Relaxed structures from a DFT study of SiF2I2 adsorbed on Ni-terminated δ-Ni2Si(100) (axes b < a < c)

They can include metastable forms and reference structures, such as a clean host or a free molecule. Learned potentials proposed many of the starting structures, and made any amorphous part.

A slab (F2I2Ni48Si25), relaxed in rev-vdW-DF2 with the first 32 atoms held:
77
Lattice="10.2355 0 0 -0.551 10.2207 0 0 0 25" pbc="T T F"
Ni 0.311 1.679 6
Ni 7.85 4.234 6
Ni 5.154 6.789 6
Ni 2.457 9.344 6
Ni 4.737 0.949 6.646
Ni 2.041 3.504 6.646
Ni 9.58 6.059 6.646
Ni 6.883 8.614 6.646
Si 9.008 0.055 6.872
Si 6.311 2.61 6.872
Si 3.615 5.165 6.872
Si 0.918 7.72 6.872
Si 2.542 1.332 7.232
Si -0.155 3.887 7.232
Si 7.384 6.443 7.232
Si 4.687 8.998 7.232
Ni 8.507 2.226 7.459
Ni 5.81 4.782 7.459
Ni 3.114 7.337 7.459
Ni 0.417 9.892 7.459
Ni 6.777 0.401 8.104
Ni 4.081 2.956 8.104
Ni 1.384 5.511 8.104
Ni 8.923 8.067 8.104
Ni 0.762 2.154 8.508
Ni 8.3 4.709 8.508
Ni 5.604 7.264 8.508
Ni 2.907 9.819 8.508
Ni 9.268 0.329 9.154
Ni 6.571 2.884 9.154
Ni 3.874 5.439 9.154
Ni 1.178 7.994 9.154
Si 4.997 1.223 9.313
Si 2.295 3.782 9.328
Si 9.838 6.332 9.346
Si 7.147 8.883 9.328
Si 8.729 2.461 9.788
Si 6.032 5.017 9.788
Si 3.339 7.575 9.789
Si 0.643 10.129 9.789
Ni 2.776 1.581 9.903
Ni 0.076 4.134 9.926
Ni 7.618 6.686 9.926
Ni 4.923 9.245 9.903
Ni 1.797 5.96 10.534
Ni 9.349 8.504 10.534
Ni 7.193 0.823 10.579
Ni 4.48 3.394 10.579
Ni 0.352 1.718 11.046
Ni 7.892 4.278 11.039
Ni 5.191 6.832 11.046
Ni 2.491 9.38 11.051
Ni 4.718 0.928 11.536
Ni 2.021 3.478 11.555
Ni 9.562 6.04 11.578
Ni 6.858 8.593 11.555
Si 2.533 1.31 12.214
Ni 8.489 2.206 12.213
Si 6.248 2.543 12.179
Ni 5.791 4.763 12.213
Si 3.547 5.092 12.227
Ni 3.087 7.307 12.229
Si 4.666 8.988 12.214
Ni 0.388 9.864 12.229
Si 8.387 10.204 12.227
Si -0.165 3.873 12.257
Si 7.37 6.431 12.257
Si 0.851 7.65 12.298
Ni 1.354 5.468 12.892
Ni 8.881 8.034 12.892
Ni 6.731 0.371 12.962
Ni 4.053 2.908 12.962
I 6.896 0.237 15.484
I 3.911 3.066 15.485
F 3.04 9.959 15.497
Si 4.582 0.784 16.168
F 4.44 0.634 17.748

A slab (F2I2Ni48Si25), relaxed in rev-vdW-DF2 with the first 32 atoms held:
77
Lattice="10.2355 0 0 -0.551 10.2207 0 0 0 25" pbc="T T F"
Ni 0.311 1.679 6
Ni 7.85 4.234 6
Ni 5.154 6.789 6
Ni 2.457 9.344 6
Ni 4.737 0.949 6.646
Ni 2.041 3.504 6.646
Ni 9.58 6.059 6.646
Ni 6.883 8.614 6.646
Si 9.008 0.055 6.872
Si 6.311 2.61 6.872
Si 3.615 5.165 6.872
Si 0.918 7.72 6.872
Si 2.542 1.332 7.232
Si -0.155 3.887 7.232
Si 7.384 6.443 7.232
Si 4.687 8.998 7.232
Ni 8.507 2.226 7.459
Ni 5.81 4.782 7.459
Ni 3.114 7.337 7.459
Ni 0.417 9.892 7.459
Ni 6.777 0.401 8.104
Ni 4.081 2.956 8.104
Ni 1.384 5.511 8.104
Ni 8.923 8.067 8.104
Ni 0.762 2.154 8.508
Ni 8.3 4.709 8.508
Ni 5.604 7.264 8.508
Ni 2.907 9.819 8.508
Ni 9.268 0.329 9.154
Ni 6.571 2.884 9.154
Ni 3.874 5.439 9.154
Ni 1.178 7.994 9.154
Si 5.001 1.218 9.329
Si 2.301 3.778 9.313
Si 9.834 6.337 9.328
Si 7.142 8.887 9.346
Si 8.732 2.464 9.789
Si 6.033 5.016 9.788
Si 3.336 7.572 9.788
Si 0.642 10.13 9.789
Ni 2.777 1.579 9.903
Ni 0.079 4.136 9.903
Ni 7.615 6.689 9.926
Ni 4.921 9.241 9.926
Ni 7.203 0.838 10.534
Ni 9.336 8.515 10.534
Ni 4.496 3.378 10.58
Ni 1.783 5.949 10.58
Ni 7.891 4.273 11.046
Ni 5.195 6.833 11.039
Ni 2.494 9.387 11.046
Ni 0.345 1.714 11.051
Ni 2.021 3.483 11.536
Ni 4.712 0.927 11.555
Ni 9.56 6.033 11.555
Ni 6.865 8.596 11.579
Si 2.52 1.322 12.214
Ni 8.478 2.199 12.229
Si 6.241 2.539 12.228
Si -0.164 3.865 12.214
Ni 5.793 4.761 12.213
Si 3.551 5.098 12.18
Ni 3.094 7.318 12.213
Si 0.851 7.646 12.228
Ni 0.391 9.861 12.229
Si 7.374 6.428 12.257
Si 4.674 8.987 12.257
Si 8.39 10.205 12.3
Ni 6.735 0.369 12.892
Ni 8.893 8.023 12.892
Ni 4.033 2.926 12.963
Ni 1.356 5.463 12.963
F 0.889 2.288 15.512
I 4.194 2.786 15.485
I 1.208 5.615 15.485
Si 1.883 3.337 16.174
F 1.745 3.192 17.755

A slab (F2I2Ni48Si25), relaxed in rev-vdW-DF2 with the first 32 atoms held:
77
Lattice="10.2355 0 0 -0.551 10.2207 0 0 0 25" pbc="T T F"
Ni 0.311 1.679 6
Ni 7.85 4.234 6
Ni 5.154 6.789 6
Ni 2.457 9.344 6
Ni 4.737 0.949 6.646
Ni 2.041 3.504 6.646
Ni 9.58 6.059 6.646
Ni 6.883 8.614 6.646
Si 9.008 0.055 6.872
Si 6.311 2.61 6.872
Si 3.615 5.165 6.872
Si 0.918 7.72 6.872
Si 2.542 1.332 7.232
Si -0.155 3.887 7.232
Si 7.384 6.443 7.232
Si 4.687 8.998 7.232
Ni 8.507 2.226 7.459
Ni 5.81 4.782 7.459
Ni 3.114 7.337 7.459
Ni 0.417 9.892 7.459
Ni 6.777 0.401 8.104
Ni 4.081 2.956 8.104
Ni 1.384 5.511 8.104
Ni 8.923 8.067 8.104
Ni 0.762 2.154 8.508
Ni 8.3 4.709 8.508
Ni 5.604 7.264 8.508
Ni 2.907 9.819 8.508
Ni 9.268 0.329 9.154
Ni 6.571 2.884 9.154
Ni 3.874 5.439 9.154
Ni 1.178 7.994 9.154
Si 4.991 1.227 9.329
Si 2.299 3.776 9.347
Si 9.844 6.328 9.329
Si 7.143 8.889 9.316
Si 8.73 2.461 9.786
Si 6.035 5.021 9.788
Si 3.341 7.575 9.788
Si 0.639 10.127 9.786
Ni 2.773 1.579 9.929
Ni 0.079 4.131 9.929
Ni 7.621 6.689 9.904
Ni 4.92 9.247 9.904
Ni 4.494 3.407 10.534
Ni 1.812 5.948 10.534
Ni 7.179 0.837 10.579
Ni 9.336 8.491 10.579
Ni 0.355 1.725 11.039
Ni 7.886 4.276 11.044
Ni 5.19 6.827 11.049
Ni 2.497 9.382 11.044
Ni 6.861 8.591 11.54
Ni 4.718 0.924 11.556
Ni 2.023 3.486 11.581
Ni 9.556 6.038 11.556
Ni 8.492 2.206 12.211
Si 6.249 2.543 12.209
Ni 5.784 4.757 12.229
Si 7.368 6.432 12.217
Ni 3.09 7.309 12.229
Si 0.855 7.655 12.209
Si 4.678 8.982 12.217
Ni 0.398 9.876 12.211
Si 8.39 10.205 12.181
Si 2.532 1.319 12.261
Si -0.168 3.877 12.261
Si 3.546 5.092 12.299
Ni 4.055 2.911 12.892
Ni 1.341 5.483 12.892
Ni 6.745 0.364 12.961
Ni 8.888 8.032 12.961
I 6.554 0.465 15.487
I 9 7.846 15.486
F 9.857 0.949 15.729
Si 8.274 10.081 16.256
F 8.314 10.123 17.849

A slab (F2I2Ni48Si25), relaxed in rev-vdW-DF2 with the first 32 atoms held:
77
Lattice="10.2355 0 0 -0.551 10.2207 0 0 0 25" pbc="T T F"
Ni 0.311 1.679 6
Ni 7.85 4.234 6
Ni 5.154 6.789 6
Ni 2.457 9.344 6
Ni 4.737 0.949 6.646
Ni 2.041 3.504 6.646
Ni 9.58 6.059 6.646
Ni 6.883 8.614 6.646
Si 9.008 0.055 6.872
Si 6.311 2.61 6.872
Si 3.615 5.165 6.872
Si 0.918 7.72 6.872
Si 2.542 1.332 7.232
Si -0.155 3.887 7.232
Si 7.384 6.443 7.232
Si 4.687 8.998 7.232
Ni 8.507 2.226 7.459
Ni 5.81 4.782 7.459
Ni 3.114 7.337 7.459
Ni 0.417 9.892 7.459
Ni 6.777 0.401 8.104
Ni 4.081 2.956 8.104
Ni 1.384 5.511 8.104
Ni 8.923 8.067 8.104
Ni 0.762 2.154 8.508
Ni 8.3 4.709 8.508
Ni 5.604 7.264 8.508
Ni 2.907 9.819 8.508
Ni 9.268 0.329 9.154
Ni 6.571 2.884 9.154
Ni 3.874 5.439 9.154
Ni 1.178 7.994 9.154
Si 4.995 1.221 9.347
Si 2.305 3.773 9.329
Si 9.839 6.333 9.316
Si 7.137 8.892 9.329
Si 8.732 2.466 9.788
Si 6.037 5.019 9.788
Si 3.336 7.572 9.786
Si 0.64 10.127 9.786
Ni 2.775 1.576 9.93
Ni 0.082 4.133 9.904
Ni 7.617 6.692 9.904
Ni 4.918 9.244 9.93
Ni 7.19 0.852 10.534
Ni 4.509 3.393 10.534
Ni 1.798 5.935 10.578
Ni 9.324 8.502 10.578
Ni 0.347 1.72 11.044
Ni 7.887 4.272 11.049
Ni 5.193 6.827 11.044
Ni 2.5 9.39 11.039
Ni 9.557 6.035 11.539
Ni 4.72 0.93 11.581
Ni 2.017 3.482 11.557
Ni 6.862 8.589 11.557
Ni 8.48 2.201 12.229
Si -0.171 3.877 12.218
Ni 5.787 4.753 12.229
Si 3.551 5.098 12.208
Si 7.374 6.426 12.218
Ni 3.094 7.32 12.21
Si 0.852 7.65 12.178
Ni 0.401 9.872 12.21
Si 8.394 10.209 12.208
Si 2.529 1.32 12.262
Si 6.242 2.537 12.3
Si 4.676 8.984 12.262
Ni 6.751 0.356 12.892
Ni 4.037 2.928 12.892
Ni 1.349 5.477 12.961
Ni 8.89 8.03 12.961
I 1.465 5.299 15.487
I 8.706 8.136 15.487
F 1.775 8.625 15.704
Si 0.747 7.54 16.245
F 0.797 7.593 17.838

A slab (F2I2Ni48Si25), relaxed in rev-vdW-DF2 with the first 32 atoms held:
77
Lattice="10.2355 0 0 -0.551 10.2207 0 0 0 25" pbc="T T F"
Ni 0.311 1.679 6
Ni 7.85 4.234 6
Ni 5.154 6.789 6
Ni 2.457 9.344 6
Ni 4.737 0.949 6.646
Ni 2.041 3.504 6.646
Ni 9.58 6.059 6.646
Ni 6.883 8.614 6.646
Si 9.008 0.055 6.872
Si 6.311 2.61 6.872
Si 3.615 5.165 6.872
Si 0.918 7.72 6.872
Si 2.542 1.332 7.232
Si -0.155 3.887 7.232
Si 7.384 6.443 7.232
Si 4.687 8.998 7.232
Ni 8.507 2.226 7.459
Ni 5.81 4.782 7.459
Ni 3.114 7.337 7.459
Ni 0.417 9.892 7.459
Ni 6.777 0.401 8.104
Ni 4.081 2.956 8.104
Ni 1.384 5.511 8.104
Ni 8.923 8.067 8.104
Ni 0.762 2.154 8.508
Ni 8.3 4.709 8.508
Ni 5.604 7.264 8.508
Ni 2.907 9.819 8.508
Ni 9.268 0.329 9.154
Ni 6.571 2.884 9.154
Ni 3.874 5.439 9.154
Ni 1.178 7.994 9.154
Si 4.995 1.222 9.312
Si 2.299 3.783 9.34
Si 7.148 8.885 9.338
Si 9.841 6.337 9.356
Si 8.752 2.483 9.729
Si 6.038 5.017 9.786
Si 3.344 7.582 9.789
Si 0.633 10.136 9.8
Ni 2.765 1.576 9.913
Ni 0.085 4.139 9.926
Ni 7.617 6.682 9.931
Ni 4.938 9.258 9.911
Ni 1.798 5.956 10.531
Ni 9.346 8.499 10.537
Ni 7.285 0.896 10.604
Ni 4.469 3.393 10.568
Ni 7.901 4.194 11.046
Ni 5.188 6.835 11.039
Ni 2.482 9.373 11.05
Ni 0.237 1.717 11.085
Ni 4.699 0.913 11.528
Ni 2.02 3.451 11.57
Ni 9.541 6.028 11.586
Ni 6.861 8.592 11.565
Si 6.254 2.534 12.077
Si 8.928 0.003 12.241
Si 2.522 1.304 12.237
Si -0.164 3.863 12.233
Ni 5.795 4.758 12.18
Si 3.545 5.078 12.24
Ni 3.075 7.292 12.22
Si 4.653 8.964 12.226
Ni 0.38 9.863 12.22
Si 7.362 6.426 12.266
Si 0.838 7.642 12.302
Ni 8.471 2.23 12.595
Ni 6.696 0.351 12.895
Ni 1.348 5.457 12.885
Ni 8.871 8.038 12.899
Ni 4.075 2.899 12.957
I 8.48 2.893 15.14
F 6.401 0.298 15.457
I 4.284 2.903 15.493
Si 6.44 1.798 16.02
F 6.544 1.688 17.607
